Relaxed structures from a DFT study of Ru(CF3C(O)CC(CF3)O)(hfac)(CO)2 adsorbed on Ru(0001)

They can include metastable forms and reference structures, such as a clean host or a free molecule. Learned potentials proposed many of the starting structures, and made any amorphous part.

A slab (C12F12HO6Ru101), relaxed in rev-vdW-DF2 with the first 50 atoms held:
132
Lattice="13.5531 0 0 -6.7765 11.7373 0 0 0 25" pbc="T T F"
Ru 0 1.565 6
Ru 2.711 1.565 6
Ru 5.421 1.565 6
Ru 8.132 1.565 6
Ru 10.842 1.565 6
Ru -1.355 3.912 6
Ru 1.355 3.912 6
Ru 4.066 3.912 6
Ru 6.777 3.912 6
Ru 9.487 3.912 6
Ru -2.711 6.26 6
Ru 0 6.26 6
Ru 2.711 6.26 6
Ru 5.421 6.26 6
Ru 8.132 6.26 6
Ru -4.066 8.607 6
Ru -1.355 8.607 6
Ru 1.355 8.607 6
Ru 4.066 8.607 6
Ru 6.776 8.607 6
Ru -5.421 10.955 6
Ru -2.711 10.955 6
Ru 0 10.955 6
Ru 2.711 10.955 6
Ru 5.421 10.955 6
Ru 1.355 0.782 8.138
Ru 4.066 0.782 8.138
Ru 6.777 0.782 8.138
Ru 9.487 0.782 8.138
Ru 12.198 0.782 8.138
Ru 0 3.13 8.138
Ru 2.711 3.13 8.138
Ru 5.421 3.13 8.138
Ru 8.132 3.13 8.138
Ru 10.843 3.13 8.138
Ru -1.355 5.477 8.138
Ru 1.355 5.477 8.138
Ru 4.066 5.477 8.138
Ru 6.777 5.477 8.138
Ru 9.487 5.477 8.138
Ru -2.711 7.825 8.138
Ru 0 7.825 8.138
Ru 2.711 7.825 8.138
Ru 5.421 7.825 8.138
Ru 8.132 7.825 8.138
Ru -4.066 10.172 8.138
Ru -1.355 10.172 8.138
Ru 1.355 10.172 8.138
Ru 4.066 10.172 8.138
Ru 6.777 10.172 8.138
Ru 1.32 3.93 10.241
Ru 4.071 3.907 10.248
Ru 2.717 6.246 10.243
Ru 1.345 8.623 10.236
Ru -0.001 1.559 10.298
Ru 2.707 1.553 10.261
Ru 5.431 1.552 10.263
Ru 8.135 1.566 10.281
Ru 10.845 1.557 10.279
Ru -1.362 3.918 10.281
Ru 6.785 3.909 10.274
Ru 9.488 3.91 10.28
Ru -2.707 6.254 10.283
Ru -0.007 6.262 10.28
Ru 5.436 6.266 10.277
Ru 8.145 6.265 10.285
Ru -4.067 8.596 10.29
Ru -1.357 8.607 10.293
Ru 4.08 8.618 10.271
Ru 6.775 8.603 10.287
Ru -5.415 10.959 10.293
Ru -2.712 10.959 10.29
Ru -0.003 10.952 10.271
Ru 2.721 10.966 10.261
Ru 5.428 10.957 10.283
Ru 6.805 0.764 12.342
Ru 9.483 0.811 12.337
Ru 12.176 0.801 12.343
Ru -0.029 3.124 12.335
Ru 2.724 3.136 12.28
Ru 8.15 3.125 12.338
Ru 10.841 3.123 12.341
Ru 4.138 5.427 12.334
Ru -1.369 5.471 12.342
Ru 6.83 5.477 12.33
Ru 9.505 5.468 12.348
Ru -2.712 7.819 12.345
Ru 2.651 7.821 12.261
Ru 8.147 7.808 12.338
Ru -4.037 10.13 12.339
Ru -1.364 10.18 12.343
Ru 6.803 10.165 12.343
Ru 1.37 0.779 12.393
Ru 4.064 0.779 12.414
Ru 5.44 3.131 12.384
Ru 1.348 5.432 12.394
Ru -0.003 7.829 12.355
Ru 5.388 7.804 12.384
Ru 1.368 10.188 12.374
Ru 4.098 10.163 12.453
C 3.733 2.587 13.993
O 1.649 8.016 14.122
O 1.871 1.084 14.294
O 4.396 4.946 14.306
C 3.228 1.269 14.403
C 4.738 3.571 14.398
O 4.633 7.936 14.384
C 1.777 9.408 14.363
C 1.384 5.083 14.502
C 4.407 9.282 14.494
C 3.135 9.952 14.511
Ru 2.883 6.35 14.566
F 6.752 9.777 14.822
H 3.148 10.927 15.005
O 0.676 4.389 15.153
F -0.446 9.451 15.258
F 6.582 2.403 15.409
C 5.485 9.937 15.364
C 0.838 9.814 15.496
F -3.517 10.884 15.467
F 5.313 11.264 15.532
C 3.707 0.429 15.587
C 5.718 3.434 15.568
F 5.048 0.375 15.691
F 6.469 4.553 15.702
F 0.871 11.148 15.707
C 2.746 6.373 16.47
F 5.527 9.362 16.577
F 5.062 3.246 16.74
F 1.204 9.208 16.66
F 3.218 0.912 16.752
O 2.636 6.332 17.613

A slab (C12F12HO6Ru101), relaxed in rev-vdW-DF2 with the first 50 atoms held:
132
Lattice="13.5531 0 0 -6.7765 11.7373 0 0 0 25" pbc="T T F"
Ru 0 1.565 6
Ru 2.711 1.565 6
Ru 5.421 1.565 6
Ru 8.132 1.565 6
Ru 10.842 1.565 6
Ru -1.355 3.912 6
Ru 1.355 3.912 6
Ru 4.066 3.912 6
Ru 6.777 3.912 6
Ru 9.487 3.912 6
Ru -2.711 6.26 6
Ru 0 6.26 6
Ru 2.711 6.26 6
Ru 5.421 6.26 6
Ru 8.132 6.26 6
Ru -4.066 8.607 6
Ru -1.355 8.607 6
Ru 1.355 8.607 6
Ru 4.066 8.607 6
Ru 6.776 8.607 6
Ru -5.421 10.955 6
Ru -2.711 10.955 6
Ru 0 10.955 6
Ru 2.711 10.955 6
Ru 5.421 10.955 6
Ru 1.355 0.782 8.138
Ru 4.066 0.782 8.138
Ru 6.777 0.782 8.138
Ru 9.487 0.782 8.138
Ru 12.198 0.782 8.138
Ru 0 3.13 8.138
Ru 2.711 3.13 8.138
Ru 5.421 3.13 8.138
Ru 8.132 3.13 8.138
Ru 10.843 3.13 8.138
Ru -1.355 5.477 8.138
Ru 1.355 5.477 8.138
Ru 4.066 5.477 8.138
Ru 6.777 5.477 8.138
Ru 9.487 5.477 8.138
Ru -2.711 7.825 8.138
Ru 0 7.825 8.138
Ru 2.711 7.825 8.138
Ru 5.421 7.825 8.138
Ru 8.132 7.825 8.138
Ru -4.066 10.172 8.138
Ru -1.355 10.172 8.138
Ru 1.355 10.172 8.138
Ru 4.066 10.172 8.138
Ru 6.777 10.172 8.138
Ru 5.418 1.541 10.244
Ru 6.786 3.932 10.216
Ru -0.003 1.572 10.278
Ru 2.705 1.555 10.26
Ru 8.133 1.566 10.291
Ru 10.842 1.558 10.278
Ru -1.358 3.918 10.276
Ru 1.345 3.917 10.26
Ru 4.059 3.922 10.258
Ru 9.497 3.918 10.27
Ru -2.713 6.261 10.257
Ru -0.004 6.272 10.288
Ru 2.705 6.263 10.28
Ru 5.399 6.269 10.292
Ru 8.155 6.268 10.262
Ru -4.059 8.614 10.283
Ru -1.358 8.615 10.286
Ru 1.355 8.608 10.287
Ru 4.062 8.623 10.29
Ru 6.771 8.613 10.283
Ru 0.001 10.947 10.274
Ru -5.426 10.952 10.275
Ru -2.711 10.957 10.281
Ru 2.708 10.965 10.277
Ru 5.42 10.95 10.274
Ru 1.352 0.765 12.33
Ru 12.239 0.754 12.337
Ru 0.023 3.138 12.328
Ru 5.402 3.095 12.287
Ru 8.069 3.197 12.335
Ru -1.341 5.496 12.328
Ru 1.316 5.498 12.332
Ru 6.771 5.55 12.336
Ru -2.714 7.825 12.343
Ru 0.003 7.836 12.344
Ru 2.681 7.846 12.338
Ru 8.176 7.853 12.325
Ru -1.364 10.147 12.342
Ru -4.067 10.179 12.341
Ru 1.358 10.15 12.333
Ru 4.048 10.181 12.333
Ru 6.801 10.169 12.33
Ru 4.055 0.809 12.365
Ru 6.741 0.771 12.37
Ru 9.487 0.822 12.389
Ru 2.698 3.121 12.354
Ru 10.904 3.133 12.414
Ru 3.994 5.432 12.408
Ru 9.459 5.454 12.425
Ru 5.401 7.873 12.375
C 4.647 2.446 14.133
C 6.095 6.245 14.148
O 9.544 1.373 14.348
O 6.459 0.918 14.397
C 3.457 3.34 14.352
O 8.01 3.767 14.409
C 9.166 4.564 14.435
O 3.928 4.686 14.445
C 10.501 2.291 14.499
C 10.391 3.724 14.479
O 5.709 7.355 14.515
Ru 5.992 4.388 14.63
F 12.171 0.58 14.797
C 5.42 1.506 14.886
H -2.303 4.225 14.93
F 1.438 4.093 15.34
C 11.649 1.747 15.351
F 1.823 1.933 15.381
C 2.415 3.15 15.446
F -0.872 2.596 15.497
F 8.338 6.605 15.506
C 9.229 5.591 15.586
F -3.095 6.171 15.643
C 5.131 1.043 16.34
F 3.861 0.596 16.451
C 6.026 4.824 16.48
F 11.208 1.409 16.571
F 5.949 0.038 16.686
F 2.938 3.287 16.687
F 9.02 4.973 16.777
F 5.308 2.043 17.231
O 5.983 5.169 17.577

A slab (C12F12HO6Ru101), relaxed in rev-vdW-DF2 with the first 50 atoms held:
132
Lattice="13.5531 0 0 -6.7765 11.7373 0 0 0 25" pbc="T T F"
Ru 0 1.565 6
Ru 2.711 1.565 6
Ru 5.421 1.565 6
Ru 8.132 1.565 6
Ru 10.842 1.565 6
Ru -1.355 3.912 6
Ru 1.355 3.912 6
Ru 4.066 3.912 6
Ru 6.777 3.912 6
Ru 9.487 3.912 6
Ru -2.711 6.26 6
Ru 0 6.26 6
Ru 2.711 6.26 6
Ru 5.421 6.26 6
Ru 8.132 6.26 6
Ru -4.066 8.607 6
Ru -1.355 8.607 6
Ru 1.355 8.607 6
Ru 4.066 8.607 6
Ru 6.776 8.607 6
Ru -5.421 10.955 6
Ru -2.711 10.955 6
Ru 0 10.955 6
Ru 2.711 10.955 6
Ru 5.421 10.955 6
Ru 1.355 0.782 8.138
Ru 4.066 0.782 8.138
Ru 6.777 0.782 8.138
Ru 9.487 0.782 8.138
Ru 12.198 0.782 8.138
Ru 0 3.13 8.138
Ru 2.711 3.13 8.138
Ru 5.421 3.13 8.138
Ru 8.132 3.13 8.138
Ru 10.843 3.13 8.138
Ru -1.355 5.477 8.138
Ru 1.355 5.477 8.138
Ru 4.066 5.477 8.138
Ru 6.777 5.477 8.138
Ru 9.487 5.477 8.138
Ru -2.711 7.825 8.138
Ru 0 7.825 8.138
Ru 2.711 7.825 8.138
Ru 5.421 7.825 8.138
Ru 8.132 7.825 8.138
Ru -4.066 10.172 8.138
Ru -1.355 10.172 8.138
Ru 1.355 10.172 8.138
Ru 4.066 10.172 8.138
Ru 6.777 10.172 8.138
Ru -4.071 8.592 10.232
Ru -0.016 1.578 10.259
Ru 2.712 1.587 10.251
Ru 5.425 1.568 10.279
Ru 8.128 1.559 10.283
Ru 10.831 1.559 10.284
Ru -1.358 3.913 10.276
Ru 1.36 3.911 10.271
Ru 4.064 3.919 10.264
Ru 6.787 3.914 10.275
Ru 9.503 3.909 10.286
Ru 8.137 6.247 10.253
Ru -2.716 6.26 10.267
Ru 0 6.262 10.284
Ru 2.709 6.258 10.277
Ru 5.422 6.254 10.277
Ru -1.357 8.602 10.286
Ru 1.355 8.606 10.286
Ru 4.065 8.611 10.282
Ru 6.778 8.601 10.275
Ru 2.712 10.947 10.284
Ru -5.444 10.968 10.252
Ru -2.691 10.961 10.255
Ru 0.01 10.96 10.29
Ru 5.416 10.95 10.29
Ru 1.303 0.807 12.338
Ru 3.985 0.769 12.332
Ru 9.481 0.764 12.329
Ru 8.174 3.149 12.33
Ru 10.863 3.145 12.325
Ru -0.002 3.172 12.327
Ru -1.356 5.471 12.333
Ru 1.361 5.478 12.34
Ru 4.05 5.5 12.335
Ru 6.779 5.501 12.325
Ru 9.506 5.47 12.33
Ru 0.031 7.789 12.343
Ru 2.717 7.824 12.345
Ru 5.397 7.796 12.332
Ru 4.044 10.15 12.343
Ru -4.043 10.193 12.299
Ru 1.393 10.157 12.341
Ru 6.755 0.792 12.392
Ru 12.164 0.796 12.373
Ru 2.738 3.116 12.415
Ru 5.457 3.157 12.408
Ru -2.713 7.835 12.407
Ru 8.123 7.804 12.375
Ru -1.355 10.136 12.364
Ru 6.795 10.092 12.394
C -3.915 8.996 14.026
C 0.347 0.566 14.172
O -1.664 9.799 14.308
O 3.446 0.983 14.406
O 6.305 1.091 14.354
C 3.348 2.379 14.436
C 8.26 8.536 14.367
C -2.523 8.75 14.422
O 7.383 9.653 14.433
O 12.746 0.803 14.526
C 5.982 2.381 14.494
C 4.688 3.006 14.49
Ru -4.888 11.284 14.627
F 8.295 3.007 14.784
H 4.689 4.003 14.934
C 7.023 3.115 15.342
F 1.154 2.705 15.476
F 6.783 4.431 15.491
F 8.532 6.438 15.482
F -2.496 6.565 15.469
F 6.563 7.381 15.547
C 7.899 7.627 15.533
F -0.669 7.741 15.497
C -2.024 7.828 15.545
C 2.478 2.957 15.575
F 2.605 4.309 15.634
C -5.106 11.446 16.511
F 7.11 2.565 16.56
F 8.208 8.205 16.722
F 2.887 2.461 16.771
F -2.357 8.323 16.759
O -5.316 11.534 17.639

A slab (C12F12HO6Ru101), relaxed in rev-vdW-DF2 with the first 50 atoms held:
132
Lattice="13.5531 0 0 -6.7765 11.7373 0 0 0 25" pbc="T T F"
Ru 0 1.565 6
Ru 2.711 1.565 6
Ru 5.421 1.565 6
Ru 8.132 1.565 6
Ru 10.842 1.565 6
Ru -1.355 3.912 6
Ru 1.355 3.912 6
Ru 4.066 3.912 6
Ru 6.777 3.912 6
Ru 9.487 3.912 6
Ru -2.711 6.26 6
Ru 0 6.26 6
Ru 2.711 6.26 6
Ru 5.421 6.26 6
Ru 8.132 6.26 6
Ru -4.066 8.607 6
Ru -1.355 8.607 6
Ru 1.355 8.607 6
Ru 4.066 8.607 6
Ru 6.776 8.607 6
Ru -5.421 10.955 6
Ru -2.711 10.955 6
Ru 0 10.955 6
Ru 2.711 10.955 6
Ru 5.421 10.955 6
Ru 1.355 0.782 8.138
Ru 4.066 0.782 8.138
Ru 6.777 0.782 8.138
Ru 9.487 0.782 8.138
Ru 12.198 0.782 8.138
Ru 0 3.13 8.138
Ru 2.711 3.13 8.138
Ru 5.421 3.13 8.138
Ru 8.132 3.13 8.138
Ru 10.843 3.13 8.138
Ru -1.355 5.477 8.138
Ru 1.355 5.477 8.138
Ru 4.066 5.477 8.138
Ru 6.777 5.477 8.138
Ru 9.487 5.477 8.138
Ru -2.711 7.825 8.138
Ru 0 7.825 8.138
Ru 2.711 7.825 8.138
Ru 5.421 7.825 8.138
Ru 8.132 7.825 8.138
Ru -4.066 10.172 8.138
Ru -1.355 10.172 8.138
Ru 1.355 10.172 8.138
Ru 4.066 10.172 8.138
Ru 6.777 10.172 8.138
Ru 5.387 6.277 10.242
Ru 8.137 6.254 10.248
Ru 6.784 8.593 10.243
Ru 5.411 10.971 10.236
Ru 0.01 1.577 10.261
Ru 2.717 1.567 10.283
Ru 5.428 1.569 10.293
Ru 8.13 1.569 10.29
Ru 10.839 1.562 10.271
Ru -1.352 3.913 10.281
Ru 1.357 3.904 10.279
Ru 4.065 3.907 10.298
Ru 6.773 3.901 10.261
Ru 9.497 3.899 10.263
Ru -2.702 6.257 10.274
Ru 0.001 6.258 10.28
Ru 2.704 6.266 10.281
Ru -4.051 8.614 10.277
Ru -1.342 8.612 10.285
Ru 1.359 8.602 10.284
Ru 4.058 8.61 10.28
Ru -0.001 10.944 10.29
Ru -5.407 10.966 10.271
Ru -2.712 10.95 10.287
Ru 2.709 10.954 10.293
Ru 6.805 0.74 12.339
Ru 4.092 0.775 12.343
Ru 9.478 0.79 12.342
Ru 2.689 3.148 12.342
Ru 10.871 3.111 12.342
Ru -0.004 3.158 12.337
Ru -1.338 5.472 12.338
Ru 1.353 5.47 12.341
Ru 4.037 5.471 12.336
Ru 6.79 5.482 12.28
Ru -2.658 7.824 12.33
Ru 0.017 7.815 12.348
Ru 2.696 7.819 12.342
Ru 8.204 7.774 12.334
Ru -1.34 10.155 12.338
Ru 1.354 10.166 12.345
Ru 6.717 10.168 12.261
Ru 12.21 0.798 12.374
Ru 5.436 3.126 12.393
Ru 8.13 3.127 12.414
Ru 9.506 5.478 12.384
Ru 5.412 7.78 12.396
Ru -4.1 10.151 12.385
Ru 4.063 10.176 12.355
Ru 1.386 0.772 12.453
C 7.797 4.933 13.993
O 5.711 10.362 14.12
O 5.939 3.426 14.295
O 8.457 7.291 14.306
C 12.616 0.017 14.362
C 7.295 3.615 14.404
C 8.802 5.917 14.398
O -4.857 10.282 14.383
C 0.421 0.56 14.511
C 5.444 7.419 14.489
C -5.083 11.628 14.494
Ru 6.943 8.693 14.563
F 4.038 0.387 14.823
H 0.434 1.535 15.005
O 4.744 6.72 15.145
F 10.392 0.062 15.255
C 2.771 0.547 15.364
F 10.651 4.755 15.407
C 11.677 0.423 15.495
F 7.335 1.49 15.463
F 2.598 1.874 15.531
C 7.775 2.775 15.588
C 9.782 5.78 15.569
F 11.712 1.756 15.708
F 9.115 2.729 15.696
F -3.027 6.903 15.709
C 6.784 8.703 16.465
F -3.964 11.71 16.578
F 9.124 5.584 16.739
F 5.263 11.552 16.658
F 7.278 3.251 16.752
O 6.652 8.65 17.606
